Relaxed point defects in Ba2Y3Te6 (C2/m)

Each is one defect in a periodic cell, named by the atoms that it adds and removes. Nearby atoms may have rearranged, and its site needn't be the most stable one. Unless it was free, the lattice is the bulk crystal's, which may come from another functional.

One Te vacancy (Ba10Te29Y15), relaxed in r2SCAN+rVV10:
54
Lattice="-10.279 0 7.9389 -20.558 13.3479 15.8778 -8.9685 -6.6739 -7.9385" pbc="T T T"
Te -5.14 -2.226 -2.257
Te -12.797 -2.194 -2.234
Ba -19.201 -4.52 0.028
Ba -15.382 -2.219 0.001
Ba -7.71 -2.221 -0.002
Te -21.819 -4.498 2.213
Te -17.986 -2.213 2.221
Te -10.301 -2.191 2.235
Te -21.776 0 2.237
Te -14.074 0 2.245
Te -6.382 0 2.235
Y -20.54 -2.254 3.957
Y -12.843 -2.258 3.978
Y -16.686 0 3.961
Y -8.996 0 3.97
Y -5.13 2.242 3.955
Y -20.54 2.254 3.957
Y -12.843 2.258 3.978
Te -19.294 0 5.681
Te -11.613 0 5.709
Te -23.076 2.194 5.705
Te -15.419 2.226 5.682
Te -7.668 2.176 5.715
Te -19.238 4.486 5.703
Te -11.518 4.459 5.752
Ba -25.661 2.219 7.94
Ba -17.989 2.221 7.937
Ba -21.826 4.465 7.947
Ba -14.133 4.45 7.941
Ba -29.48 4.52 7.967
Te -28.265 2.213 10.159
Te -20.58 2.191 10.174
Te -32.098 4.498 10.152
Te -24.444 4.52 10.171
Te -16.727 4.485 10.17
Te -20.509 6.674 10.203
Y -19.267 4.419 11.925
Y -26.991 4.467 11.898
Y -30.778 6.674 11.896
Y -23.098 6.674 11.948
Y -15.417 6.674 11.906
Y -26.991 8.881 11.898
Y -19.267 8.929 11.925
Te -33.379 6.674 13.606
Te -25.74 6.674 13.628
Te -18.02 6.674 13.644
Te -29.517 8.862 13.642
Te -21.798 8.889 13.691
Te -17.947 11.172 13.654
Ba -32.105 8.883 15.886
Ba -24.412 8.897 15.88
Te -34.723 8.828 18.109
Te -27.006 8.862 18.109
Y -25.688 11.106 19.833
